Relaxed surfaces of Y7ZnS5 (Cmcm)

Miller indices refer to the conventional cell with roughly a = 3.9 Å, b = 12.9 Å, c = 23.5 Å. A slab's termination, or an adsorbate's site, needn't be the most stable one. Unless it was free, the lattice is the bulk crystal's, which may come from another functional.

A (130) slab with S5Y5Zn beyond the crystal's formula (S40Y54Zn8), relaxed in r2SCAN:
102
Lattice="8.7146 0 0 0 23.4228 0 0 0 27.4984" pbc="T T F"
Zn 7.49 5.752 7.813
Y 1.777 5.817 7.992
S 2.514 3.216 8.184
Y 5.118 4.052 8.295
S 2.548 8.398 8.268
Y 5.157 7.529 8.376
S 6.073 1.561 8.751
Y 8.655 2.563 8.797
Y 8.649 9.02 8.847
S 6.072 10.056 8.792
Y 3.437 0.923 9.323
Y 3.42 10.752 9.329
S 0.801 11.556 9.322
S 0.835 23.379 9.325
Y 6.984 12.44 9.796
S 4.367 13.267 9.831
S 4.314 21.761 9.785
Y 6.944 22.632 9.824
S 7.825 20.068 10.278
Y 1.732 20.917 10.335
S 7.631 15.034 10.35
Y 7.98 5.835 10.601
Zn 4.994 5.762 10.685
Y 5.024 15.737 10.696
Y 5.207 19.385 10.792
Y 2.546 4.064 10.973
Y 2.571 7.542 11.053
Y 8.498 17.51 11.114
Zn 2.786 17.827 11.123
S 8.638 3.271 11.325
S 8.683 8.379 11.404
Y 5.989 2.613 11.473
Y 6.04 9.098 11.523
S 3.424 1.657 11.867
S 3.423 10.007 11.859
Y 0.812 0.836 12.044
Y 0.82 10.863 12.038
S 6.908 0.014 12.329
S 6.905 11.669 12.316
Y 4.247 12.518 12.54
Y 4.289 22.583 12.557
S 1.645 13.355 12.779
S 1.661 21.793 12.832
Y 7.756 14.242 13.03
Y 7.801 20.794 13.066
S 5.101 14.996 13.281
S 5.165 20.155 13.371
Zn 2.367 5.764 13.498
Y 2.473 15.84 13.5
Y 5.303 5.859 13.616
Y 2.55 19.324 13.602
Y 8.611 4.099 13.896
Y 5.858 17.564 13.883
Y 8.687 7.582 13.998
Zn 0.079 17.659 14
S 5.996 3.268 14.127
S 6.06 8.427 14.218
Y 3.36 2.629 14.432
Y 3.404 9.181 14.469
S 0.785 1.63 14.666
S 0.801 10.068 14.719
Y 6.871 0.84 14.942
Y 6.913 10.905 14.958
S 4.256 11.754 15.183
S 4.253 23.409 15.17
Y 1.626 12.56 15.461
Y 1.634 22.587 15.454
S 7.738 13.415 15.64
S 7.736 21.766 15.632
Y 5.12 14.324 15.976
Y 5.172 20.81 16.026
S 2.477 15.044 16.094
S 2.522 20.151 16.173
Zn 8.374 5.596 16.375
Y 2.662 5.913 16.385
Y 8.59 15.881 16.445
Y 8.615 19.358 16.525
Y 5.954 4.038 16.706
Y 6.137 7.686 16.802
Zn 6.166 17.661 16.814
Y 3.181 17.587 16.897
S 3.53 8.389 17.148
Y 0.714 2.506 17.163
S 3.335 3.354 17.221
Y 4.216 0.791 17.675
S 6.846 1.662 17.714
S 6.794 10.156 17.668
Y 4.177 10.983 17.702
S 1.611 0.043 18.174
S 1.645 11.867 18.177
Y 7.741 12.671 18.17
Y 7.723 22.5 18.175
S 5.089 13.367 18.706
Y 2.511 14.403 18.652
Y 2.506 20.86 18.702
S 5.088 21.862 18.747
Y 6.003 15.894 19.123
S 8.613 15.025 19.231
Y 6.043 19.371 19.204
S 8.646 20.207 19.314
Y 0.669 17.606 19.506
Zn 3.671 17.671 19.685

A (130) slab with S10Y16 beyond the crystal's formula (S40Y58Zn6), relaxed in r2SCAN:
104
Lattice="8.7146 0 0 0 23.4228 0 0 0 27.3806" pbc="T T F"
Y 4.42 5.856 7.907
S 5.167 3.244 8.144
S 5.167 8.467 8.144
Y 7.757 4.107 8.288
Y 7.757 7.604 8.288
Y 5.387 17.567 8.576
S 0.009 1.586 8.655
Y 2.612 2.5 8.742
Y 2.612 9.211 8.742
S 0.009 10.126 8.655
Y 6.098 0.951 9.272
Y 6.098 10.76 9.272
S 3.478 11.755 9.277
S 3.478 23.379 9.277
Y 0.838 12.486 9.764
S 6.943 13.343 9.772
S 6.943 21.792 9.772
Y 0.838 22.648 9.764
Y 4.327 14.261 10.19
S 1.683 15.018 10.243
S 1.683 20.116 10.243
Y 4.327 20.873 10.19
Y 1.892 5.856 10.359
Zn 7.66 5.856 10.574
Y 7.78 15.801 10.678
Y 7.78 19.334 10.678
Y 5.179 4.118 10.928
Y 5.179 7.594 10.928
Y 2.422 17.567 10.975
S 2.562 3.289 11.23
S 2.562 8.422 11.23
Zn 5.412 17.567 11.286
Y 8.606 2.661 11.393
Y 8.606 9.051 11.393
S 6.053 1.675 11.811
S 6.053 10.037 11.811
Y 3.449 0.852 12.009
Y 3.449 10.86 12.009
S 0.821 0.022 12.264
S 0.821 11.689 12.264
Y 6.921 12.544 12.502
Y 6.921 22.59 12.502
S 4.296 13.374 12.729
S 4.296 21.76 12.729
Y 1.703 14.342 13.01
Y 1.703 20.792 13.01
S 7.776 14.996 13.288
S 7.776 20.139 13.288
Zn 4.952 5.856 13.47
Y 7.897 5.856 13.501
Y 5.167 15.801 13.604
Y 5.167 19.333 13.604
Y 2.545 4.089 13.777
Y 2.545 7.622 13.777
Zn 2.76 17.567 13.91
Y 8.529 17.567 13.88
S 8.65 3.284 14.093
S 8.65 8.427 14.093
Y 6.009 2.631 14.371
Y 6.009 9.08 14.371
S 3.416 1.663 14.652
S 3.416 10.048 14.652
Y 0.792 0.833 14.879
Y 0.792 10.879 14.879
S 6.891 11.734 15.116
S 6.891 23.401 15.116
Y 4.263 12.563 15.372
Y 4.263 22.571 15.372
S 1.659 13.386 15.569
S 1.659 21.748 15.569
Y 7.821 14.372 15.988
Y 7.821 20.762 15.988
Zn 2.3 5.856 16.095
S 5.151 15.001 16.151
S 5.151 20.133 16.151
Y 5.29 5.856 16.405
Y 2.533 15.829 16.452
Y 2.533 19.305 16.452
Y 8.647 4.089 16.703
Y 8.647 7.622 16.703
Zn 0.052 17.567 16.807
Y 5.82 17.567 17.022
S 6.029 3.307 17.138
S 6.029 8.404 17.138
Y 3.385 2.55 17.191
Y 3.385 9.162 17.191
Y 6.874 0.775 17.616
S 0.769 1.631 17.608
S 0.769 10.08 17.608
Y 6.874 10.937 17.616
S 4.234 0.044 18.103
S 4.234 11.668 18.103
Y 1.614 12.662 18.109
Y 1.614 22.472 18.109
Y 5.101 14.211 18.639
Y 5.101 20.923 18.639
S 7.703 13.297 18.726
S 7.703 21.837 18.726
Y 2.325 5.856 18.805
Y 8.669 15.818 19.092
Y 8.669 19.316 19.092
S 2.545 14.956 19.237
S 2.545 20.178 19.237
Y 3.292 17.567 19.473

A (130) slab with SY7Zn beyond the crystal's formula (S36Y56Zn8), relaxed in r2SCAN:
100
Lattice="8.7146 0 0 0 23.4228 0 0 0 27.4984" pbc="T T F"
Zn 7.469 5.856 7.816
Y 1.756 5.856 7.991
S 2.501 3.234 8.195
S 2.501 8.478 8.195
Y 5.108 4.1 8.312
Y 5.108 7.612 8.312
S 6.068 1.606 8.793
Y 8.617 2.679 8.821
Y 8.617 9.032 8.821
S 6.068 10.105 8.793
Y 3.447 0.947 9.337
Y 3.447 10.764 9.337
Y 6.886 12.483 9.825
S 4.285 13.351 9.782
S 4.285 21.783 9.782
Y 6.886 22.651 9.825
Y 1.731 14.272 10.344
S 7.806 15.019 10.261
S 7.806 20.116 10.261
Y 1.731 20.862 10.344
Y 7.974 5.856 10.601
Zn 4.972 5.856 10.664
Y 5.18 15.755 10.779
Y 5.18 19.379 10.779
Y 2.533 4.099 10.983
Y 2.533 7.612 10.983
Zn 2.79 17.567 11.017
Y 8.509 17.567 11.178
S 8.626 3.312 11.374
S 8.626 8.4 11.374
Y 5.979 2.622 11.496
Y 5.979 9.09 11.496
S 3.424 1.685 11.881
S 3.424 10.026 11.881
Y 0.81 0.848 12.05
Y 0.81 10.864 12.05
S 6.886 0.025 12.34
S 6.886 11.687 12.34
Y 4.266 12.552 12.537
Y 4.266 22.582 12.537
S 1.655 13.348 12.842
S 1.655 21.786 12.842
Y 7.8 14.311 13.047
Y 7.8 20.823 13.047
Zn 2.315 5.856 13.433
S 5.165 14.993 13.353
S 5.165 20.141 13.353
Y 2.555 15.827 13.527
Y 2.555 19.307 13.527
Y 5.236 5.856 13.612
Y 5.924 17.567 13.887
Y 8.605 4.116 13.971
Y 8.605 7.595 13.971
S 5.996 3.282 14.146
S 5.996 8.429 14.146
Zn 0.131 17.567 14.066
Y 3.36 2.6 14.451
Y 3.36 9.112 14.451
S 0.791 1.636 14.656
S 0.791 10.075 14.656
Y 6.894 0.841 14.961
Y 6.894 10.87 14.961
S 4.275 11.736 15.158
S 4.275 23.398 15.158
Y 1.636 12.559 15.449
Y 1.636 22.575 15.449
S 7.737 13.397 15.617
S 7.737 21.737 15.617
Y 5.181 14.333 16.003
Y 5.181 20.801 16.003
S 2.535 15.023 16.124
S 2.535 20.111 16.124
Y 2.652 5.856 16.321
Zn 8.37 5.856 16.481
Y 8.628 15.811 16.515
Y 8.628 19.323 16.515
Y 5.981 4.044 16.719
Y 5.981 7.667 16.719
Zn 6.188 17.567 16.835
Y 3.187 17.567 16.897
Y 0.715 2.56 17.154
S 3.354 3.307 17.238
S 3.354 8.404 17.238
Y 0.715 9.151 17.154
Y 4.274 0.771 17.673
S 6.876 1.64 17.716
S 6.876 10.072 17.716
Y 4.274 10.94 17.673
Y 7.714 12.658 18.161
Y 7.714 22.476 18.161
S 5.092 13.318 18.705
Y 2.544 14.391 18.678
Y 2.544 20.743 18.678
S 5.092 21.817 18.705
Y 6.053 15.811 19.186
Y 6.053 19.323 19.186
S 8.66 14.945 19.303
S 8.66 20.189 19.303
Y 0.69 17.567 19.507
Zn 3.691 17.567 19.683
